Relaxed crystal structures

Cu16Mg7Sn8ReTe32 (I-42m), relaxed in r2SCAN+rVV10:
{"group": "I-42m", "cell": {"a": 12.362, "c": 24.595}, "sites": [["Cu", "16j", 0.0002, 0.2501, 0.1247], ["Cu", "16j", 0.0015, 0.2468, 0.3759], ["Mg", "2a", 0, 0, 0], ["Mg", "4c", 0, 0.5, 0], ["Mg", "8i", 0.249, 0.249, 0.7485], ["Sn", "4d", 0, 0.5, 0.25], ["Sn", "4e", 0, 0, 0.2489], ["Sn", "8i", 0.2472, 0.2472, 0.5009], ["Re", "2b", 0, 0, 0.5], ["Te", "8i", 0.1117, 0.1117, 0.5677], ["Te", "8i", 0.1251, 0.1251, 0.0701], ["Te", "8i", 0.1259, 0.1259, 0.3186], ["Te", "8i", 0.1261, 0.1261, 0.8205], ["Te", "16j", 0.1246, 0.3724, 0.6781], ["Te", "16j", 0.1245, 0.3746, 0.43]]}

Cu16Mg7TiSn8Te32 (I-42m), relaxed in r2SCAN+rVV10:
{"group": "I-42m", "cell": {"a": 12.388, "c": 24.611}, "sites": [["Cu", "16j", 0.0002, 0.2501, 0.1249], ["Cu", "16j", 0.0004, 0.2496, 0.6251], ["Mg", "2a", 0, 0, 0], ["Mg", "4c", 0, 0.5, 0], ["Mg", "8i", 0.2497, 0.2497, 0.2504], ["Ti", "2b", 0, 0, 0.5], ["Sn", "4d", 0, 0.5, 0.25], ["Sn", "4e", 0, 0, 0.2497], ["Sn", "8i", 0.2497, 0.2497, 0.4996], ["Te", "8i", 0.1223, 0.1223, 0.4299], ["Te", "8i", 0.1254, 0.1254, 0.1798], ["Te", "8i", 0.1255, 0.1255, 0.6803], ["Te", "8i", 0.1246, 0.1246, 0.9296], ["Te", "16j", 0.1249, 0.3747, 0.3206], ["Te", "16j", 0.1248, 0.3749, 0.5701]]}

Cu16Mg7MnSn8Te32 (I-42m), relaxed in r2SCAN+rVV10:
{"group": "I-42m", "cell": {"a": 12.379, "c": 24.592}, "sites": [["Cu", "16j", 0.0005, 0.2489, 0.3753], ["Cu", "16j", 0.0001, 0.2502, 0.8751], ["Mg", "2a", 0, 0, 0], ["Mg", "4c", 0, 0.5, 0], ["Mg", "8i", 0.2499, 0.2499, 0.25], ["Mn", "2b", 0, 0, 0.5], ["Sn", "4d", 0, 0.5, 0.25], ["Sn", "4e", 0, 0, 0.2498], ["Sn", "8i", 0.249, 0.249, 0.5], ["Te", "8i", 0.122, 0.122, 0.431], ["Te", "8i", 0.1252, 0.1252, 0.1796], ["Te", "8i", 0.1251, 0.1251, 0.6799], ["Te", "8i", 0.1254, 0.1254, 0.9299], ["Te", "16j", 0.125, 0.3744, 0.3204], ["Te", "16j", 0.1245, 0.3749, 0.5703]]}

Cu16Mg7CrSn8Te32 (I222), relaxed in r2SCAN+rVV10:
{"group": "I222", "cell": {"a": 12.307, "b": 12.419, "c": 24.632}, "sites": [["Cu", "8k", 0.0006, 0.249, 0.1261], ["Cu", "8k", 0.001, 0.2493, 0.6242], ["Cu", "8k", 0.2465, 0.4989, 0.8763], ["Cu", "8k", 0.2494, 0.4994, 0.3752], ["Mg", "2a", 0, 0, 0], ["Mg", "2b", 0.5, 0, 0], ["Mg", "2c", 0, 0, 0.5], ["Mg", "8k", 0.25, 0.2492, 0.2505], ["Cr", "2d", 0, 0.5, 0], ["Sn", "4i", 0, 0, 0.2513], ["Sn", "4j", 0, 0.5, 0.2505], ["Sn", "8k", 0.2462, 0.2516, 0.9992], ["Te", "8k", 0.1169, 0.3771, 0.9302], ["Te", "8k", 0.1247, 0.1245, 0.0704], ["Te", "8k", 0.1251, 0.1244, 0.8198], ["Te", "8k", 0.1252, 0.374, 0.4301], ["Te", "8k", 0.1255, 0.3744, 0.6795], ["Te", "8k", 0.1264, 0.1251, 0.3217], ["Te", "8k", 0.1257, 0.3749, 0.1804], ["Te", "8k", 0.127, 0.1244, 0.5696]]}

Cu16Mg8FeSn7Te32 (I-42m), relaxed in r2SCAN+rVV10:
{"group": "I-42m", "cell": {"a": 12.351, "c": 24.542}, "sites": [["Cu", "16j", 0.0002, 0.2504, 0.3751], ["Cu", "16j", 0.0025, 0.2473, 0.8767], ["Mg", "4d", 0, 0.5, 0.25], ["Mg", "4e", 0, 0, 0.2495], ["Mg", "8i", 0.2456, 0.2456, 0.9986], ["Fe", "2a", 0, 0, 0], ["Sn", "2b", 0, 0, 0.5], ["Sn", "4c", 0, 0.5, 0], ["Sn", "8i", 0.2495, 0.2495, 0.2499], ["Te", "8i", 0.1166, 0.1166, 0.9343], ["Te", "8i", 0.1245, 0.1245, 0.1789], ["Te", "8i", 0.1246, 0.1246, 0.6797], ["Te", "8i", 0.1262, 0.1262, 0.4302], ["Te", "16j", 0.1241, 0.3741, 0.8207], ["Te", "16j", 0.125, 0.374, 0.0701]]}

Cu16Mg8Sn7MoTe32 (I-42m), relaxed in r2SCAN+rVV10:
{"group": "I-42m", "cell": {"a": 12.37, "c": 24.549}, "sites": [["Cu", "16j", 0.0002, 0.2503, 0.1248], ["Cu", "16j", 0.001, 0.2486, 0.6243], ["Mg", "4d", 0, 0.5, 0.25], ["Mg", "4e", 0, 0, 0.2499], ["Mg", "8i", 0.2477, 0.2477, 0.5005], ["Sn", "2a", 0, 0, 0], ["Sn", "4c", 0, 0.5, 0], ["Sn", "8i", 0.2499, 0.2499, 0.7501], ["Mo", "2b", 0, 0, 0.5], ["Te", "8i", 0.1185, 0.1185, 0.567], ["Te", "8i", 0.1246, 0.1246, 0.3204], ["Te", "8i", 0.1247, 0.1247, 0.8206], ["Te", "8i", 0.1259, 0.1259, 0.07], ["Te", "16j", 0.1245, 0.3743, 0.6794], ["Te", "16j", 0.1249, 0.3743, 0.4299]]}

Cu16Mg8Sn7RuTe32 (I-42m), relaxed in r2SCAN+rVV10:
{"group": "I-42m", "cell": {"a": 12.352, "c": 24.484}, "sites": [["Cu", "16j", 0.0004, 0.2506, 0.1249], ["Cu", "16j", 0.0022, 0.2463, 0.6229], ["Mg", "4d", 0, 0.5, 0.25], ["Mg", "4e", 0, 0, 0.2503], ["Mg", "8i", 0.2458, 0.2458, 0.501], ["Sn", "2a", 0, 0, 0], ["Sn", "4c", 0, 0.5, 0], ["Sn", "8i", 0.2497, 0.2497, 0.75], ["Ru", "2b", 0, 0, 0.5], ["Te", "8i", 0.114, 0.114, 0.565], ["Te", "8i", 0.1244, 0.1244, 0.8206], ["Te", "8i", 0.1249, 0.1249, 0.3206], ["Te", "8i", 0.1265, 0.1265, 0.0699], ["Te", "16j", 0.1236, 0.3731, 0.6788], ["Te", "16j", 0.1249, 0.3739, 0.43]]}
